Relaxed crystal structures

Co3Ga3Ge (R-3m), relaxed in r2SCAN:
{"group": "R-3m", "cell": {"a": 7.966, "c": 4.949}, "sites": [["Co", "9d", 0.5, 0, 0.5], ["Ga", "9e", 0.5, 0, 0], ["Ge", "3a", 0, 0, 0]]}
